Relaxed structures from a DFT study of COOH adsorbed on Ni-terminated δ-Ni2Si(100) (axes b < a < c)

They can include metastable forms and reference structures, such as a clean host or a free molecule. Learned potentials proposed many of the starting structures, and made any amorphous part.

A slab (CHNi48O2Si24), relaxed in rev-vdW-DF2 with the first 32 atoms held:
76
Lattice="10.2355 0 0 -0.551 10.2207 0 0 0 22.5" pbc="T T F"
Ni 0.311 1.679 6
Ni 7.85 4.234 6
Ni 5.154 6.789 6
Ni 2.457 9.344 6
Ni 4.737 0.949 6.646
Ni 2.041 3.504 6.646
Ni 9.58 6.059 6.646
Ni 6.883 8.614 6.646
Si 9.008 0.055 6.872
Si 6.311 2.61 6.872
Si 3.615 5.165 6.872
Si 0.918 7.72 6.872
Si 2.542 1.332 7.232
Si -0.155 3.887 7.232
Si 7.384 6.443 7.232
Si 4.687 8.998 7.232
Ni 8.507 2.226 7.459
Ni 5.81 4.782 7.459
Ni 3.114 7.337 7.459
Ni 0.417 9.892 7.459
Ni 6.777 0.401 8.104
Ni 4.081 2.956 8.104
Ni 1.384 5.511 8.104
Ni 8.923 8.067 8.104
Ni 0.762 2.154 8.508
Ni 8.3 4.709 8.508
Ni 5.604 7.264 8.508
Ni 2.907 9.819 8.508
Ni 9.268 0.329 9.154
Ni 6.571 2.884 9.154
Ni 3.874 5.439 9.154
Ni 1.178 7.994 9.154
Si 4.989 1.213 9.253
Si 9.839 6.332 9.349
Si 2.294 3.785 9.351
Si 7.147 8.882 9.352
Si 8.734 2.463 9.786
Si 6.032 5.024 9.782
Si 3.337 7.571 9.794
Si 0.639 10.127 9.795
Ni 2.769 1.582 9.891
Ni 0.08 4.135 9.933
Ni 7.617 6.688 9.933
Ni 4.92 9.238 9.91
Ni 7.208 0.81 10.55
Ni 1.804 5.948 10.543
Ni 9.337 8.502 10.538
Ni 4.46 3.413 10.574
Ni 0.351 1.731 11.033
Ni 7.896 4.278 11.044
Ni 5.206 6.843 11.034
Ni 2.485 9.369 11.082
Ni 4.709 0.934 11.44
Ni 2.043 3.464 11.596
Ni 9.565 6.044 11.58
Ni 6.841 8.623 11.592
Si 6.287 2.581 11.988
Si 2.515 1.299 12.199
Ni 8.5 2.197 12.235
Ni 5.785 4.778 12.21
Ni 3.107 7.279 12.225
Si 4.657 8.996 12.241
Ni 0.356 9.872 12.219
Si -0.158 3.874 12.262
Si 3.544 5.045 12.323
Si 7.372 6.445 12.26
Si 0.864 7.659 12.278
Si 8.344 10.2 12.316
Ni 1.349 5.475 12.906
Ni 8.888 8.031 12.904
Ni 6.627 0.465 12.959
Ni 4.115 2.82 12.974
C 5.753 1.095 14.521
O 4.828 1.958 14.59
O 6.146 0.566 15.692
H 5.613 0.986 16.407

A slab (CHNi48O2Si24), relaxed in rev-vdW-DF2 with the first 32 atoms held:
76
Lattice="10.2355 0 0 -0.551 10.2207 0 0 0 22.5" pbc="T T F"
Ni 0.311 1.679 6
Ni 7.85 4.234 6
Ni 5.154 6.789 6
Ni 2.457 9.344 6
Ni 4.737 0.949 6.646
Ni 2.041 3.504 6.646
Ni 9.58 6.059 6.646
Ni 6.883 8.614 6.646
Si 9.008 0.055 6.872
Si 6.311 2.61 6.872
Si 3.615 5.165 6.872
Si 0.918 7.72 6.872
Si 2.542 1.332 7.232
Si -0.155 3.887 7.232
Si 7.384 6.443 7.232
Si 4.687 8.998 7.232
Ni 8.507 2.226 7.459
Ni 5.81 4.782 7.459
Ni 3.114 7.337 7.459
Ni 0.417 9.892 7.459
Ni 6.777 0.401 8.104
Ni 4.081 2.956 8.104
Ni 1.384 5.511 8.104
Ni 8.923 8.067 8.104
Ni 0.762 2.154 8.508
Ni 8.3 4.709 8.508
Ni 5.604 7.264 8.508
Ni 2.907 9.819 8.508
Ni 9.268 0.329 9.154
Ni 6.571 2.884 9.154
Ni 3.874 5.439 9.154
Ni 1.178 7.994 9.154
Si 4.99 1.217 9.274
Si 9.839 6.334 9.349
Si 2.295 3.781 9.351
Si 7.15 8.884 9.352
Si 8.737 2.46 9.783
Si 6.035 5.022 9.786
Si 3.337 7.571 9.793
Si 0.637 10.128 9.793
Ni 2.77 1.577 9.914
Ni 0.079 4.134 9.933
Ni 7.619 6.691 9.933
Ni 4.925 9.239 9.896
Ni 4.471 3.406 10.545
Ni 1.799 5.949 10.539
Ni 9.336 8.509 10.544
Ni 7.208 0.811 10.567
Ni 0.361 1.733 11.037
Ni 7.893 4.28 11.043
Ni 5.202 6.832 11.033
Ni 2.476 9.37 11.07
Ni 4.713 0.915 11.467
Ni 2.05 3.461 11.591
Ni 9.565 6.041 11.58
Ni 6.848 8.61 11.595
Si 6.273 2.571 12.023
Si 2.539 1.299 12.246
Ni 8.5 2.201 12.208
Ni 5.784 4.77 12.225
Ni 3.096 7.279 12.218
Si 4.658 8.969 12.201
Ni 0.361 9.88 12.224
Si -0.152 3.873 12.26
Si 3.548 5.055 12.29
Si 7.372 6.435 12.261
Si 0.859 7.662 12.278
Si 8.346 10.198 12.332
Ni 1.352 5.473 12.903
Ni 8.888 8.027 12.908
Ni 6.66 0.412 12.959
Ni 4.144 2.82 12.96
O 5.686 1.065 14.623
C 4.695 2.161 14.644
H 5.912 0.857 15.558
O 4.358 2.525 15.735

A slab (CHNi48O2Si24), relaxed in rev-vdW-DF2 with the first 32 atoms held:
76
Lattice="10.2355 0 0 -0.551 10.2207 0 0 0 22.5" pbc="T T F"
Ni 0.311 1.679 6
Ni 7.85 4.234 6
Ni 5.154 6.789 6
Ni 2.457 9.344 6
Ni 4.737 0.949 6.646
Ni 2.041 3.504 6.646
Ni 9.58 6.059 6.646
Ni 6.883 8.614 6.646
Si 9.008 0.055 6.872
Si 6.311 2.61 6.872
Si 3.615 5.165 6.872
Si 0.918 7.72 6.872
Si 2.542 1.332 7.232
Si -0.155 3.887 7.232
Si 7.384 6.443 7.232
Si 4.687 8.998 7.232
Ni 8.507 2.226 7.459
Ni 5.81 4.782 7.459
Ni 3.114 7.337 7.459
Ni 0.417 9.892 7.459
Ni 6.777 0.401 8.104
Ni 4.081 2.956 8.104
Ni 1.384 5.511 8.104
Ni 8.923 8.067 8.104
Ni 0.762 2.154 8.508
Ni 8.3 4.709 8.508
Ni 5.604 7.264 8.508
Ni 2.907 9.819 8.508
Ni 9.268 0.329 9.154
Ni 6.571 2.884 9.154
Ni 3.874 5.439 9.154
Ni 1.178 7.994 9.154
Si 4.997 1.219 9.342
Si 2.298 3.777 9.349
Si 9.838 6.33 9.349
Si 7.138 8.888 9.343
Si 8.733 2.465 9.787
Si 6.027 5.029 9.791
Si 3.335 7.571 9.774
Si 0.652 10.121 9.791
Ni 2.777 1.577 9.919
Ni 0.069 4.124 9.928
Ni 7.616 6.691 9.92
Ni 4.921 9.244 9.94
Ni 7.194 0.841 10.549
Ni 4.497 3.388 10.537
Ni 1.771 5.92 10.516
Ni 9.331 8.506 10.537
Ni 0.362 1.706 11.035
Ni 7.874 4.287 11.035
Ni 5.193 6.865 11.067
Ni 2.53 9.387 11.068
Ni 4.75 0.903 11.577
Ni 2.017 3.464 11.58
Ni 9.54 6.033 11.58
Ni 6.836 8.626 11.578
Ni 3.035 7.253 12.133
Si 8.976 0.001 12.237
Si 2.553 1.298 12.243
Ni 8.498 2.217 12.192
Si 6.26 2.576 12.233
Ni 5.768 4.773 12.212
Si 7.349 6.452 12.243
Ni 0.41 9.85 12.213
Si -0.171 3.87 12.259
Si 3.533 5.067 12.297
Si 0.824 7.633 12.297
Si 4.62 8.927 12.343
Ni 6.796 0.424 12.916
Ni 4.059 2.902 12.894
Ni 1.334 5.459 12.898
Ni 8.87 8.042 12.895
O 4.617 8.931 14.188
C 5.492 9.862 14.417
O 5.678 10.077 15.715
H 6.894 0.566 15.802
